Relaxed crystal structures

BaNiF6 (R-3m), relaxed in r2SCAN:
{"group": "R-3m", "cell": {"a": 7.32, "c": 6.965}, "sites": [["Ba", "3a", 0, 0, 0], ["Ni", "3b", 0, 0, 0.5], ["F", "18h", 0.1126, 0.8874, 0.6517]]}

SrNiF6 (R-3m), relaxed in r2SCAN:
{"group": "R-3m", "cell": {"a": 7.105, "c": 6.627}, "sites": [["Sr", "3a", 0, 0, 0], ["Ni", "3b", 0, 0, 0.5], ["F", "18h", 0.115, 0.885, 0.6614]]}

SrPdF6 (R-3m), relaxed in r2SCAN:
{"group": "R-3m", "cell": {"a": 7.236, "c": 6.923}, "sites": [["Sr", "3a", 0, 0, 0], ["Pd", "3b", 0, 0, 0.5], ["F", "18h", 0.1188, 0.8812, 0.6733]]}

LaCuF6 (R-3m), relaxed in r2SCAN:
{"group": "R-3m", "cell": {"a": 7.009, "c": 6.75}, "sites": [["La", "3a", 0, 0, 0], ["Cu", "3b", 0, 0, 0.5], ["F", "18h", 0.1199, 0.8801, 0.6745]]}

BiAlF6 (R-3m), relaxed in r2SCAN:
{"group": "R-3m", "cell": {"a": 6.826, "c": 6.587}, "sites": [["Bi", "3a", 0, 0, 0], ["Al", "3b", 0, 0, 0.5], ["F", "18h", 0.1194, 0.8806, 0.6675]]}

LaAlF6 (R-3m), relaxed in r2SCAN:
{"group": "R-3m", "cell": {"a": 6.92, "c": 6.665}, "sites": [["La", "3a", 0, 0, 0], ["Al", "3b", 0, 0, 0.5], ["F", "18h", 0.1183, 0.8817, 0.6653]]}

SrMnF6 (R-3m), relaxed in r2SCAN:
{"group": "R-3m", "cell": {"a": 7.114, "c": 6.768}, "sites": [["Sr", "3a", 0, 0, 0], ["Mn", "3b", 0, 0, 0.5], ["F", "18h", 0.1167, 0.8833, 0.6611]]}

PbMnF6 (R-3m), relaxed in r2SCAN:
{"group": "R-3m", "cell": {"a": 7.17, "c": 6.842}, "sites": [["Pb", "3a", 0, 0, 0], ["Mn", "3b", 0, 0, 0.5], ["F", "18h", 0.1162, 0.8838, 0.6591]]}

CaNiF6 (R-3m), relaxed in r2SCAN:
{"group": "R-3m", "cell": {"a": 6.978, "c": 6.371}, "sites": [["Ca", "3a", 0, 0, 0], ["Ni", "3b", 0, 0, 0.5], ["F", "18h", 0.116, 0.884, 0.6697]]}
